Relaxed surfaces of InSe2 (C2/m)

Miller indices refer to the conventional cell with roughly a = 7.4 Å, b = 4.0 Å, c = 11.6 Å, beta = 96.2°. A slab's termination, or an adsorbate's site, needn't be the most stable one. Unless it was free, the lattice is the bulk crystal's, which may come from another functional.

A (001) slab (2 In and 4 Se atoms), relaxed in RPBE:
6
Lattice="3.9091 0 0 -1.9546 3.6423 0 0 0 22.4994" pbc="T T F"
Se 1.955 2.464 7.057
In 0 1.144 8.407
Se 1.955 0.106 10.175
Se 1.955 1.149 12.325
In 0 0.111 14.092
Se 0 2.434 15.442
